Relaxed point defects in YTaO4 (P2/c)

Each is one defect in a periodic cell, named by the atoms that it adds and removes. Nearby atoms may have rearranged, and its site needn't be the most stable one. Unless it was free, the lattice is the bulk crystal's, which may come from another functional.

Co in place of one Y atom (CoO48Ta12Y11, charge +3, atomic moments summing to 1 μB), loosely relaxed in r2SCAN:
72
Lattice="5.7118 -5.4594 -5.2723 5.7118 5.4594 -5.2723 3.9223 0 10.5422" pbc="T T T"
O 10.031 -0.617 -8.474
Y 11.047 -1.224 -6.584
Ta 8.491 1.665 -6.636
O 9.61 0.416 -5.818
O 8.795 -2.556 -5.347
O 7.111 2.446 -5.328
O 6.911 -0.493 -4.811
O 12.108 -0.4 -4.798
O 5.929 -3.152 -4.619
Y 5.623 1.253 -4.056
Y 10.691 1.319 -3.977
Ta 8.105 3.822 -3.978
Co 5.313 -4.657 -3.865
Ta 8.069 -1.56 -3.822
O 9.397 -0.449 -3.214
O 4.197 -0.49 -3.081
O 3.991 -3.44 -2.93
O 4.131 2.286 -2.705
O 9.132 2.43 -2.667
O 9.162 -3.088 -2.627
O 6.827 3.18 -2.638
O 6.958 -2.123 -2.392
O 6.419 -4.773 -2.267
O 6.678 0.529 -2.181
O 11.792 0.403 -2.145
Ta 2.903 1.561 -1.474
Ta 7.79 -3.771 -1.358
Y 10.372 -1.306 -1.322
Ta 7.813 1.732 -1.338
Y 5.341 -1.218 -1.225
O 9.051 0.509 -0.61
O 3.979 0.435 -0.486
O 14.067 0.479 -0.255
O 3.75 -2.381 -0.05
O 11.863 2.44 -0.077
O 6.432 2.454 -0.067
O 6.511 -3.059 -0.005
O 8.875 -2.428 0.03
O 8.88 3.089 0.067
O 11.47 -0.455 0.506
O 6.41 -0.412 0.549
O 1.061 -0.362 0.667
Ta 12.614 -1.717 1.24
Y 10.083 1.297 1.235
Ta 7.544 -1.692 1.311
Ta 7.537 3.829 1.326
Y 5.001 1.257 1.384
O 8.757 -0.426 2.023
O 3.591 -0.442 2.081
O 8.636 5.078 2.232
O 6.221 -2.424 2.592
O 11.396 -2.388 2.613
O 6.22 3.062 2.574
O 8.615 -3.036 2.718
O 8.615 2.393 2.657
O 11.479 3.212 2.696
O 11.147 0.543 3.116
O 6.047 0.45 3.186
Y 9.862 -1.165 3.786
Ta 7.277 -3.891 3.883
Y 4.689 -1.259 3.927
Ta 7.282 1.665 3.927
Y 9.797 4.211 4.001
O 3.229 0.427 4.712
O 8.375 0.363 4.735
O 5.921 2.373 5.235
O 8.271 3.032 5.247
O 8.716 -2.413 5.409
O 5.738 -0.51 5.846
Ta 6.978 -1.691 6.612
Y 4.345 1.246 6.552
O 5.371 0.534 8.521

Mn in place of one Ta atom (MnO48Ta11Y12, charge +2), loosely relaxed in r2SCAN:
72
Lattice="5.7118 -5.4594 -5.2723 5.7118 5.4594 -5.2723 3.9223 0 10.5422" pbc="T T T"
O 9.874 -0.414 -8.403
Y 10.994 -1.215 -6.581
Ta 8.432 1.678 -6.588
O 9.606 0.479 -5.746
O 7.089 -3.116 -5.253
O 7.11 2.302 -5.255
O 9.318 -2.264 -5.119
O 7.127 -0.665 -4.712
O 12.051 -0.418 -4.737
Y 5.525 -4.206 -3.993
Y 10.745 1.374 -4.016
Ta 8.12 3.79 -3.955
Mn 8.13 -1.69 -3.947
Y 5.492 1.375 -3.889
O 9.12 -0.655 -3.178
O 4.188 -0.417 -3.172
O 6.919 -2.277 -2.788
O 9.149 -3.113 -2.666
O 9.131 2.306 -2.651
O 4.086 -3.035 -2.591
O 6.795 3.116 -2.638
O 4.035 2.465 -2.491
O 6.634 0.479 -2.164
O 6.624 -4.941 -2.14
O 11.684 0.46 -2.137
Ta 7.879 -3.8 -1.352
Y 5.249 -1.216 -1.331
Ta 2.643 1.655 -1.29
Ta 7.809 1.677 -1.321
Y 10.435 -1.31 -1.248
O 9.011 0.431 -0.583
O 14.079 0.425 -0.547
O 3.903 0.524 -0.496
O 6.493 -2.999 -0.142
O 11.606 2.389 -0.061
O 8.87 -2.413 0.022
O 3.731 -2.341 0
O 6.443 2.421 -0.045
O 8.838 3.047 0.039
O 1.209 -0.489 0.504
O 6.367 -0.417 0.493
O 11.447 -0.45 0.554
Ta 7.527 -1.657 1.275
Y 10.081 1.279 1.318
Ta 7.504 3.788 1.32
Ta 12.637 -1.657 1.361
Y 5.005 1.247 1.357
O 3.609 -0.49 2.13
O 8.718 -0.451 2.081
O 8.701 4.999 2.102
O 6.182 -2.397 2.529
O 11.29 -2.418 2.607
O 11.323 3.043 2.592
O 6.187 3.062 2.61
O 8.546 -3.061 2.669
O 8.556 2.391 2.695
O 6.085 0.423 3.179
O 11.152 0.428 3.221
Ta 7.199 -3.813 3.929
Y 9.731 -1.311 3.884
Y 9.765 4.157 3.939
Y 4.686 -1.303 3.964
Ta 7.252 1.645 3.977
O 3.306 0.439 4.732
O 8.479 0.461 4.772
O 5.906 2.397 5.236
O 8.262 -2.395 5.296
O 8.269 3.064 5.376
O 5.749 -0.46 5.801
Ta 6.945 -1.67 6.586
Y 4.368 1.263 6.587
O 5.434 0.432 8.437

Mn in place of one Ta atom (MnO48Ta11Y12, atomic moments summing to 3.8 μB), loosely relaxed in r2SCAN:
72
Lattice="5.7118 -5.4594 -5.2723 5.7118 5.4594 -5.2723 3.9223 0 10.5422" pbc="T T T"
O 9.891 -0.449 -8.436
Y 10.954 -1.271 -6.581
Ta 8.426 1.683 -6.598
O 9.63 0.487 -5.825
O 9.429 -2.363 -5.268
O 7.098 2.339 -5.277
O 7.101 -3.084 -5.234
O 7.063 -0.584 -4.671
O 12.038 -0.452 -4.737
Mn 8.125 -1.895 -3.951
Y 10.668 1.275 -3.985
Ta 8.121 3.788 -3.954
Y 5.563 -4.176 -3.945
Y 5.568 1.279 -3.922
O 9.179 -0.579 -3.237
O 4.204 -0.452 -3.172
O 9.141 -3.086 -2.673
O 6.795 3.089 -2.653
O 4.043 -3.061 -2.618
O 6.812 -2.364 -2.64
O 9.143 2.343 -2.63
O 4.045 2.387 -2.611
O 6.624 -4.997 -2.105
O 6.607 0.488 -2.084
O 11.704 0.463 -2.121
Ta 7.798 -3.758 -1.343
Y 5.287 -1.271 -1.328
Y 10.348 -1.279 -1.33
Ta 2.73 1.702 -1.293
Ta 7.814 1.683 -1.313
O 3.902 0.463 -0.531
O 9.01 0.462 -0.538
O 14.103 0.459 -0.527
O 6.483 -3.074 -0.024
O 3.733 -2.369 0.016
O 8.845 -2.365 0.02
O 6.487 2.397 -0.019
O 11.607 2.385 -0.031
O 8.851 3.089 0.026
O 1.213 -0.473 0.527
O 11.438 -0.461 0.513
O 6.35 -0.449 0.527
Ta 7.524 -1.663 1.327
Ta 12.638 -1.662 1.306
Y 4.965 1.284 1.308
Y 10.081 1.276 1.316
Ta 7.515 3.793 1.32
O 3.605 -0.472 2.108
O 8.725 -0.461 2.119
O 8.706 5.011 2.102
O 6.187 -2.377 2.606
O 11.317 -2.366 2.612
O 6.194 3.084 2.618
O 11.311 3.088 2.607
O 8.551 -3.08 2.667
O 8.557 2.387 2.665
O 6.059 0.459 3.161
O 11.151 0.462 3.172
Ta 7.208 -3.793 3.942
Y 9.782 4.202 3.946
Y 4.67 -1.258 3.959
Y 9.814 -1.279 3.959
Ta 7.243 1.666 3.963
O 3.315 0.499 4.711
O 8.459 0.462 4.754
O 5.9 2.378 5.24
O 8.257 -2.374 5.287
O 8.264 3.083 5.3
O 5.746 -0.448 5.804
Ta 6.936 -1.666 6.586
Y 4.369 1.283 6.589
O 5.423 0.5 8.467

Mn in place of one Ta atom (MnO48Ta11Y12, charge -4, atomic moments summing to 3.9 μB), loosely relaxed in r2SCAN:
72
Lattice="5.7118 -5.4594 -5.2723 5.7118 5.4594 -5.2723 3.9223 0 10.5422" pbc="T T T"
O 9.93 -0.473 -8.454
Y 10.962 -1.316 -6.58
Ta 8.385 1.621 -6.562
O 9.65 0.44 -5.835
O 6.992 -3.112 -5.437
O 9.502 -2.485 -5.324
O 7.042 2.47 -5.346
O 6.869 -0.281 -4.864
O 12.027 -0.48 -4.742
Mn 8.121 -1.543 -3.955
Y 5.608 1.212 -3.986
Ta 8.121 3.795 -3.954
Y 5.638 -4.118 -3.904
Y 10.633 1.215 -3.921
O 4.215 -0.481 -3.169
O 9.372 -0.28 -3.046
O 4.025 2.365 -2.673
O 6.793 3.056 -2.695
O 3.988 -3.104 -2.592
O 6.738 -2.484 -2.587
O 9.2 2.472 -2.563
O 9.249 -3.11 -2.473
O 6.672 -5.058 -2.094
O 6.587 0.44 -2.07
O 11.821 0.462 -2.108
Y 10.307 -1.257 -1.399
Ta 7.81 -3.746 -1.332
Y 5.279 -1.316 -1.329
Ta 7.855 1.622 -1.347
Ta 2.719 1.712 -1.306
O 3.855 0.399 -0.542
O 14.164 0.484 -0.495
O 9.002 0.428 -0.448
O 6.505 -3.094 0.036
O 11.614 2.347 -0.006
O 6.54 2.357 -0.042
O 8.883 3.066 0.029
O 3.737 -2.405 0.06
O 8.856 -2.376 0.06
O 6.312 -0.473 0.545
O 11.456 -0.473 0.486
O 1.233 -0.426 0.543
Ta 7.517 -1.666 1.345
Ta 12.646 -1.667 1.289
Y 4.889 1.341 1.267
Y 10.08 1.265 1.316
Ta 7.542 3.783 1.304
O 8.708 -0.473 2.147
O 3.585 -0.426 2.094
O 8.743 4.985 2.118
O 8.548 -3.121 2.644
O 11.307 -2.377 2.573
O 8.549 2.348 2.639
O 6.203 3.101 2.602
O 11.277 3.063 2.604
O 6.219 -2.333 2.678
O 11.162 0.427 3.08
O 5.998 0.485 3.128
Y 4.636 -1.243 3.948
Ta 7.194 1.678 3.929
Ta 7.257 -3.781 3.977
Y 9.856 -1.26 4.033
Y 9.816 4.216 3.957
O 8.341 0.462 4.742
O 3.267 0.435 4.778
O 8.231 3.129 5.225
O 8.248 -2.359 5.305
O 5.905 2.336 5.263
O 5.705 -0.473 5.788
Ta 6.907 -1.676 6.603
Y 4.369 1.261 6.589
O 5.47 0.434 8.399

Mn in place of one Ta atom (MnO48Ta11Y12, charge -3, atomic moments summing to 4.7 μB), relaxed in r2SCAN:
72
Lattice="5.7118 -5.4594 -5.2723 5.7118 5.4594 -5.2723 3.9223 0 10.5422" pbc="T T T"
O 9.923 -0.471 -8.449
Y 10.949 -1.325 -6.595
Ta 8.395 1.628 -6.569
O 9.631 0.445 -5.825
O 6.991 -3.115 -5.439
O 7.063 2.463 -5.353
O 9.502 -2.491 -5.328
O 6.861 -0.283 -4.864
O 12.041 -0.496 -4.755
Mn 8.121 -1.541 -3.955
Y 5.6 1.217 -4
Ta 8.12 3.796 -3.954
Y 5.651 -4.123 -3.902
Y 10.641 1.218 -3.908
O 4.2 -0.495 -3.154
O 9.38 -0.284 -3.045
O 4.023 2.364 -2.676
O 6.789 3.035 -2.705
O 3.99 -3.108 -2.59
O 6.738 -2.491 -2.582
O 9.178 2.463 -2.556
O 9.25 -3.114 -2.47
O 6.681 -5.07 -2.094
O 6.608 0.446 -2.083
O 11.822 0.46 -2.104
Y 10.31 -1.265 -1.402
Ta 7.812 -3.752 -1.331
Y 5.292 -1.326 -1.315
Ta 7.845 1.628 -1.34
Ta 2.717 1.707 -1.307
O 3.846 0.389 -0.542
O 14.164 0.491 -0.494
O 8.972 0.445 -0.446
O 6.506 -3.096 0.039
O 6.539 2.35 -0.045
O 11.609 2.355 0.001
O 8.881 3.071 0.029
O 3.739 -2.425 0.069
O 8.855 -2.371 0.065
O 6.318 -0.471 0.54
O 11.451 -0.47 0.487
O 1.23 -0.433 0.542
Ta 7.517 -1.666 1.348
Ta 12.646 -1.666 1.285
Y 4.877 1.336 1.266
Y 10.081 1.263 1.317
Ta 7.545 3.788 1.303
O 8.712 -0.47 2.147
O 3.587 -0.433 2.094
O 8.719 4.99 2.124
O 11.307 -2.372 2.569
O 8.554 2.357 2.633
O 6.214 3.106 2.59
O 11.281 3.069 2.603
O 8.544 -3.114 2.654
O 6.211 -2.336 2.676
O 11.19 0.445 3.08
O 5.999 0.49 3.128
Y 4.639 -1.232 3.947
Ta 7.198 1.679 3.925
Ta 7.253 -3.781 3.981
Y 9.854 -1.266 4.035
Y 9.813 4.227 3.959
O 8.341 0.461 4.738
O 3.275 0.438 4.788
O 8.239 3.126 5.227
O 8.236 -2.351 5.315
O 5.907 2.343 5.254
O 5.733 -0.469 5.781
Ta 6.905 -1.672 6.603
Y 4.369 1.282 6.589
O 5.464 0.437 8.389

Mn in place of one Ta atom (MnO48Ta11Y12, charge +1, atomic moments summing to 2.8 μB), loosely relaxed in r2SCAN:
72
Lattice="5.7118 -5.4594 -5.2723 5.7118 5.4594 -5.2723 3.9223 0 10.5422" pbc="T T T"
O 9.887 -0.431 -8.419
Y 10.966 -1.249 -6.575
Ta 8.427 1.679 -6.598
O 9.607 0.471 -5.786
O 7.051 -3.044 -5.28
O 7.109 2.304 -5.257
O 9.393 -2.406 -5.143
O 7.128 -0.709 -4.754
O 12.032 -0.439 -4.733
Y 5.544 -4.184 -3.966
Y 10.694 1.329 -3.995
Ta 8.122 3.795 -3.953
Y 5.52 1.325 -3.909
Mn 8.234 -1.847 -3.841
O 9.129 -0.574 -3.211
O 4.193 -0.432 -3.175
O 6.884 -2.367 -2.737
O 6.788 3.106 -2.653
O 9.185 -3.082 -2.604
O 4.07 -3.046 -2.6
O 9.138 2.351 -2.632
O 4.043 2.424 -2.542
O 6.619 -4.978 -2.113
O 6.619 0.477 -2.138
O 11.691 0.467 -2.129
Ta 7.836 -3.796 -1.327
Y 10.393 -1.296 -1.297
Y 5.27 -1.247 -1.341
Ta 2.694 1.69 -1.287
Ta 7.806 1.681 -1.326
O 9.007 0.448 -0.575
O 14.087 0.447 -0.532
O 3.899 0.474 -0.529
O 6.48 -3.043 -0.086
O 3.734 -2.356 0.014
O 8.855 -2.394 0.032
O 6.464 2.406 -0.041
O 11.597 2.395 -0.048
O 8.842 3.066 0.033
O 1.222 -0.463 0.509
O 6.351 -0.437 0.5
O 11.445 -0.449 0.524
Ta 7.52 -1.657 1.3
Ta 12.637 -1.65 1.324
Y 4.984 1.261 1.324
Y 10.074 1.284 1.305
Ta 7.512 3.795 1.318
O 3.598 -0.462 2.121
O 8.709 -0.443 2.086
O 8.7 5.012 2.107
O 6.177 -2.388 2.563
O 11.309 -2.382 2.597
O 6.197 3.074 2.611
O 11.32 3.08 2.608
O 8.545 -3.064 2.669
O 8.561 2.397 2.679
O 6.071 0.442 3.168
O 11.149 0.461 3.175
Ta 7.201 -3.798 3.937
Y 9.766 -1.289 3.9
Y 9.773 4.188 3.944
Y 4.675 -1.28 3.961
Ta 7.247 1.659 3.964
O 3.301 0.454 4.741
O 8.469 0.463 4.756
O 5.904 2.392 5.232
O 8.247 -2.379 5.288
O 8.271 3.071 5.339
O 5.744 -0.447 5.803
Ta 6.934 -1.662 6.585
Y 4.372 1.28 6.594
O 5.424 0.485 8.463

Mn in place of one Ta atom (MnO96Ta23Y24, charge -2, atomic moments summing to 3.8 μB), relaxed in r2SCAN:
144
Lattice="-6.3083 0 10.5438 -4.5188 10.9189 -5.2707 -4.5188 -10.9189 -5.2707" pbc="T T T"
O -7.96 -2.403 -7.949
O -8.042 2.976 -7.861
O -8.088 0.399 -7.367
Ta -6.915 -3.801 -6.585
Y -9.473 -1.282 -6.592
Ta -6.96 1.719 -6.625
O -5.742 -5.01 -5.781
O -10.861 0.447 -5.795
O -5.733 0.485 -5.815
O -5.752 5.925 -5.764
O -8.256 -3.088 -5.307
O -8.257 2.366 -5.252
O -5.904 -7.831 -5.238
O -5.898 -2.38 -5.246
O -5.906 3.092 -5.229
O -5.888 8.546 -5.23
O -8.419 -0.476 -4.736
O -8.416 4.997 -4.735
Ta -7.229 -7.131 -3.952
Y -9.783 -4.186 -3.952
Y -4.607 -4.235 -3.957
Ta -7.217 -1.676 -3.953
Y -9.783 1.264 -3.952
Y -4.678 1.285 -3.978
Y -4.6 -9.593 -3.921
Ta -7.232 3.789 -3.94
Y -4.661 6.725 -3.95
O -11.148 -0.476 -3.168
O -6.04 -0.457 -3.156
O -6.055 -5.923 -3.143
O -6.042 5.002 -3.144
O -6.035 10.467 -3.149
O -8.56 -2.391 -2.674
O -3.442 -2.383 -2.679
O -11.309 2.366 -2.653
O -3.443 3.086 -2.672
O -6.228 -8.555 -2.622
O -11.31 -3.088 -2.597
O -6.189 -3.08 -2.602
O -6.186 2.382 -2.591
O -8.554 3.068 -2.644
O -6.192 7.842 -2.598
O -8.708 -5.006 -2.115
O -3.622 -4.989 -2.062
O -8.705 0.447 -2.11
O -3.591 0.46 -2.116
O -8.702 5.915 -2.123
O -3.586 5.908 -2.111
Ta -7.528 -9.261 -1.321
Y -4.934 -6.768 -1.331
Ta -7.517 -3.796 -1.319
Ta -2.4 -3.792 -1.319
Y -10.093 -1.282 -1.313
Y -4.957 -1.278 -1.32
Ta -12.607 1.718 -1.279
Ta -7.519 1.658 -1.312
Ta -2.397 1.669 -1.317
Y -10.114 4.151 -1.302
Y -4.96 4.178 -1.316
Ta -7.53 7.122 -1.314
O -11.461 -5.011 -0.522
O -6.345 -5.004 -0.511
O -11.478 0.399 -0.537
O -6.332 0.446 -0.519
O -1.22 0.469 -0.504
O -6.339 5.913 -0.519
O -8.862 -8.537 -0.043
O -6.494 -7.85 0.01
O -8.855 -3.077 -0.036
O -3.733 -3.069 -0.032
O -11.606 -2.403 0.045
O -6.492 -2.379 0.032
O -8.82 2.363 -0.012
O -3.747 2.383 -0.039
O -11.525 2.976 -0.044
O -6.472 3.071 0.041
O -8.858 7.839 -0.032
O -6.488 8.528 0.041
O -9.006 -5.917 0.511
O -14.123 -0.455 0.535
O -9.013 -0.452 0.516
O -3.888 -0.454 0.523
O -8.993 4.996 0.51
O -3.897 5.003 0.523
Ta -7.816 -7.13 1.306
Y -10.386 -4.194 1.317
Y -5.264 -4.184 1.319
Ta -12.937 -1.666 1.32
Ta -7.833 -1.659 1.314
Ta -2.696 -1.659 1.324
Y -10.448 1.327 1.287
Y -5.265 1.276 1.319
Mn -12.937 3.844 1.322
Ta -7.819 3.788 1.318
Y -10.44 6.684 1.324
Ta -7.831 9.243 1.319
O -11.748 -5.917 2.134
O -6.632 -5.921 2.102
O -11.752 -0.454 2.104
O -6.641 -0.454 2.115
O -6.633 5.004 2.115
O -11.769 5.062 2.102
O -9.142 -7.827 2.595
O -9.16 -2.373 2.596
O -4.036 -2.38 2.605
O -9.144 3.088 2.604
O -4.057 3.071 2.596
O -9.149 8.539 2.613
O -11.899 -3.075 2.677
O -6.796 -3.069 2.67
O -11.903 2.425 2.68
O -6.782 2.384 2.676
O -9.295 -4.994 3.131
O -9.31 0.469 3.141
O -9.306 5.909 3.148
O -9.315 -10.434 3.182
O -4.197 0.446 3.156
Y -10.756 4.19 3.87
Y -10.599 -6.729 4.041
Ta -8.128 -3.792 3.957
Y -5.572 -1.278 3.957
Y -10.69 -1.241 3.957
Ta -8.132 1.669 3.954
Y -5.569 4.179 3.954
Ta -8.132 7.118 3.952
Y -10.666 9.677 3.953
O -6.905 -4.988 4.7
O -6.938 0.46 4.753
O -9.454 -8.495 5.23
O -9.456 -3.039 5.222
O -9.447 2.375 5.242
O -9.456 7.843 5.234
O -7.087 -2.382 5.316
O -7.085 3.086 5.309
O -9.586 -5.858 5.809
O -4.489 -0.457 5.793
O -9.6 -0.438 5.796
O -9.607 5.003 5.778
Ta -8.418 -1.656 6.59
Y -5.851 1.285 6.615
Ta -8.418 3.809 6.591
O -7.237 -0.438 7.385
O -7.39 2.375 7.939
O -7.381 -3.038 7.96

Mn in place of one Ta atom (MnO96Ta23Y24, charge -1, atomic moments summing to 2.9 μB), relaxed in r2SCAN:
144
Lattice="-6.3083 0 10.5438 -4.5188 10.9189 -5.2707 -4.5188 -10.9189 -5.2707" pbc="T T T"
O -7.955 -2.388 -7.937
O -7.93 3.127 -7.908
O -8.12 0.468 -7.384
Ta -6.91 -3.803 -6.582
Y -9.48 -1.275 -6.59
Ta -6.94 1.714 -6.624
O -5.721 -5.01 -5.782
O -10.861 0.454 -5.789
O -5.738 0.485 -5.821
O -5.747 5.921 -5.782
O -8.252 -3.083 -5.309
O -8.269 2.393 -5.299
O -5.901 -7.842 -5.233
O -5.89 -2.38 -5.247
O -5.901 3.086 -5.239
O -5.89 8.542 -5.229
O -8.408 -0.465 -4.748
O -8.41 5.013 -4.737
Ta -7.227 -7.124 -3.953
Y -9.783 -4.18 -3.952
Ta -7.216 -1.674 -3.958
Y -9.783 1.275 -3.952
Y -4.673 1.284 -3.97
Y -4.646 -9.609 -3.947
Y -4.609 -4.237 -3.95
Ta -7.231 3.795 -3.949
Y -4.664 6.729 -3.95
O -6.05 -5.911 -3.155
O -11.159 -0.465 -3.156
O -6.037 -0.455 -3.164
O -6.04 5.005 -3.151
O -6.04 10.47 -3.151
O -8.556 -2.383 -2.674
O -3.438 -2.378 -2.673
O -8.556 3.074 -2.665
O -3.444 3.082 -2.675
O -6.194 -8.53 -2.599
O -11.315 -3.083 -2.594
O -6.186 -3.081 -2.609
O -11.297 2.393 -2.606
O -6.191 2.385 -2.6
O -6.193 7.846 -2.595
O -8.709 -5.002 -2.115
O -3.633 -4.968 -2.065
O -8.706 0.454 -2.115
O -3.593 0.459 -2.12
O -8.704 5.921 -2.117
O -3.581 5.91 -2.111
Ta -7.522 -9.249 -1.315
Y -4.942 -6.734 -1.328
Ta -7.518 -3.789 -1.323
Ta -2.407 -3.786 -1.311
Y -10.087 -1.275 -1.314
Y -4.96 -1.272 -1.323
Ta -12.627 1.714 -1.28
Ta -7.526 1.669 -1.318
Ta -2.407 1.669 -1.321
Y -10.106 4.185 -1.306
Y -4.964 4.182 -1.317
Ta -7.53 7.13 -1.31
O -11.466 -5.009 -0.522
O -6.343 -4.997 -0.516
O -11.445 0.469 -0.52
O -6.339 0.458 -0.523
O -1.227 0.462 -0.512
O -6.339 5.917 -0.518
O -8.857 -8.534 -0.034
O -6.491 -7.845 0.031
O -8.855 -3.073 -0.038
O -3.738 -3.059 -0.026
O -11.611 -2.388 0.033
O -6.491 -2.374 0.028
O -8.854 2.388 -0.034
O -3.746 2.389 -0.04
O -11.637 3.128 0.004
O -6.488 3.075 0.038
O -8.862 7.838 -0.025
O -6.492 8.536 0.042
O -9.008 -5.915 0.518
O -14.126 -0.462 0.535
O -9.008 -0.449 0.517
O -3.89 -0.448 0.524
O -8.998 5.008 0.521
O -3.891 5.009 0.52
Ta -7.817 -7.124 1.316
Y -10.383 -4.19 1.317
Y -5.264 -4.175 1.319
Ta -12.937 -1.671 1.32
Ta -7.826 -1.659 1.314
Ta -2.703 -1.659 1.324
Y -10.401 1.31 1.314
Y -5.265 1.279 1.319
Mn -12.937 3.712 1.32
Ta -7.821 3.795 1.319
Y -10.439 6.682 1.317
Ta -7.832 9.245 1.325
O -11.75 -5.912 2.127
O -6.638 -5.906 2.104
O -11.748 -0.462 2.104
O -6.639 -0.448 2.114
O -11.828 4.936 2.083
O -6.639 5.01 2.118
O -9.146 -7.833 2.606
O -9.157 -2.377 2.597
O -4.037 -2.374 2.61
O -11.909 2.382 2.628
O -9.148 3.077 2.599
O -4.041 3.075 2.599
O -9.158 8.538 2.614
O -11.898 -3.079 2.677
O -6.791 -3.059 2.664
O -6.784 2.389 2.678
O -9.3 -4.997 3.149
O -9.327 5.909 3.15
O -9.31 -10.433 3.188
O -9.302 0.461 3.15
O -4.19 0.458 3.16
Ta -8.122 -3.786 3.949
Y -10.74 4.179 3.892
Ta -8.138 7.116 3.949
Y -10.616 -6.74 4.018
Y -10.683 -1.259 3.951
Y -5.569 -1.272 3.96
Ta -8.123 1.669 3.959
Y -5.565 4.182 3.954
Y -10.673 9.66 3.96
O -6.895 -4.968 4.702
O -6.936 0.459 4.758
O -9.45 -3.069 5.237
O -9.448 2.377 5.237
O -9.458 7.839 5.235
O -9.447 -8.537 5.282
O -7.091 -2.378 5.31
O -7.086 3.082 5.313
O -9.527 -5.983 5.827
O -4.491 -0.455 5.801
O -9.603 -0.45 5.79
O -9.606 5.007 5.784
Ta -8.418 -1.658 6.591
Y -5.856 1.284 6.608
Ta -8.418 3.81 6.591
O -7.234 -0.45 7.391
O -7.387 -3.069 7.945
O -7.389 2.377 7.944

Fe in place of one Ta atom (FeO48Ta11Y12, charge -3, atomic moments summing to 3.9 μB), relaxed in r2SCAN:
72
Lattice="5.7118 -5.4594 -5.2723 5.7118 5.4594 -5.2723 3.9223 0 10.5422" pbc="T T T"
O 9.917 -0.465 -8.451
Y 10.934 -1.32 -6.587
Ta 8.408 1.649 -6.58
O 9.633 0.457 -5.84
O 6.985 -3.127 -5.441
O 9.485 -2.483 -5.304
O 7.07 2.442 -5.34
O 12.051 -0.483 -4.758
O 6.83 -0.344 -4.778
Fe 8.122 -1.557 -3.952
Y 5.596 1.216 -3.988
Ta 8.12 3.79 -3.954
Y 5.658 -4.122 -3.906
Y 10.645 1.217 -3.92
O 4.19 -0.484 -3.15
O 9.413 -0.344 -3.131
O 4.031 2.374 -2.66
O 6.789 3.046 -2.691
O 4.002 -3.096 -2.603
O 6.754 -2.484 -2.606
O 9.17 2.441 -2.568
O 9.253 -3.124 -2.471
O 6.674 -5.065 -2.095
O 6.607 0.458 -2.068
O 11.808 0.462 -2.102
Y 10.293 -1.268 -1.424
Ta 7.812 -3.751 -1.336
Y 5.307 -1.321 -1.322
Ta 7.832 1.65 -1.329
Ta 2.717 1.708 -1.301
O 3.854 0.394 -0.54
O 8.981 0.453 -0.477
O 14.16 0.49 -0.499
O 6.497 -3.086 0.023
O 6.526 2.363 -0.032
O 11.603 2.357 -0.001
O 8.874 3.073 0.027
O 3.739 -2.413 0.055
O 8.85 -2.368 0.059
O 6.325 -0.465 0.542
O 11.444 -0.472 0.49
O 1.23 -0.443 0.541
Ta 7.52 -1.664 1.349
Ta 12.643 -1.665 1.285
Y 4.87 1.338 1.27
Y 10.081 1.253 1.318
Ta 7.541 3.793 1.307
O 8.72 -0.473 2.145
O 3.588 -0.444 2.096
O 8.722 4.991 2.125
O 8.538 -3.118 2.648
O 11.311 -2.371 2.574
O 8.559 2.358 2.634
O 6.22 3.11 2.598
O 11.286 3.07 2.604
O 6.205 -2.339 2.669
O 6.003 0.489 3.133
O 11.182 0.451 3.111
Y 4.642 -1.234 3.948
Ta 7.204 1.678 3.928
Ta 7.247 -3.781 3.977
Y 9.811 4.226 3.958
Y 9.872 -1.269 4.058
O 8.355 0.463 4.736
O 3.275 0.441 4.786
O 8.244 3.125 5.233
O 8.229 -2.348 5.307
O 5.913 2.339 5.258
O 5.73 -0.468 5.78
Ta 6.909 -1.666 6.6
Y 4.369 1.284 6.59
O 5.465 0.438 8.391

Fe in place of one Ta atom (FeO48Ta11Y12, charge +1, atomic moments summing to 3.7 μB), loosely relaxed in r2SCAN:
72
Lattice="5.7118 -5.4594 -5.2723 5.7118 5.4594 -5.2723 3.9223 0 10.5422" pbc="T T T"
O 9.882 -0.437 -8.417
Y 10.964 -1.253 -6.572
Ta 8.429 1.686 -6.593
O 9.617 0.485 -5.793
O 7.107 2.318 -5.259
O 7.129 -3.101 -5.198
O 9.413 -2.361 -5.239
O 7.118 -0.664 -4.666
O 12.04 -0.436 -4.733
Y 5.537 -4.195 -3.954
Fe 8.122 -1.919 -3.954
Y 10.698 1.319 -4
Ta 8.12 3.789 -3.954
Y 5.54 1.32 -3.909
O 9.122 -0.663 -3.242
O 4.202 -0.436 -3.176
O 9.112 -3.101 -2.71
O 6.827 -2.364 -2.671
O 4.056 -3.052 -2.611
O 9.135 2.321 -2.648
O 4.049 2.407 -2.579
O 6.795 3.102 -2.645
O 6.611 -4.988 -2.106
O 6.622 0.485 -2.116
O 11.688 0.465 -2.124
Ta 7.801 -3.776 -1.34
Y 5.278 -1.253 -1.338
Y 10.389 -1.279 -1.28
Ta 2.727 1.684 -1.297
Ta 7.811 1.686 -1.316
O 9.019 0.462 -0.56
O 14.088 0.45 -0.534
O 3.915 0.472 -0.53
O 6.48 -3.054 -0.056
O 3.733 -2.356 0.007
O 8.845 -2.371 0.01
O 6.473 2.406 -0.025
O 11.611 2.398 -0.043
O 8.845 3.086 0.028
O 1.209 -0.477 0.521
O 6.359 -0.437 0.508
O 11.442 -0.447 0.532
Ta 7.525 -1.655 1.308
Ta 12.638 -1.655 1.326
Y 4.991 1.264 1.318
Y 10.081 1.291 1.317
Ta 7.509 3.795 1.321
O 3.608 -0.477 2.114
O 8.721 -0.447 2.1
O 8.701 5.017 2.099
O 6.184 -2.383 2.576
O 11.316 -2.372 2.622
O 6.181 3.077 2.616
O 11.317 3.085 2.604
O 8.555 -3.061 2.669
O 8.553 2.399 2.677
O 6.074 0.45 3.168
O 11.143 0.462 3.194
Ta 7.203 -3.793 3.934
Y 9.775 -1.279 3.912
Y 9.774 4.194 3.943
Y 4.678 -1.265 3.963
Ta 7.247 1.666 3.971
O 3.322 0.499 4.703
O 8.473 0.465 4.757
O 5.897 2.398 5.236
O 8.27 -2.381 5.289
O 8.267 3.077 5.329
O 5.751 -0.443 5.806
Ta 6.942 -1.664 6.585
Y 4.369 1.28 6.589
O 5.415 0.5 8.475
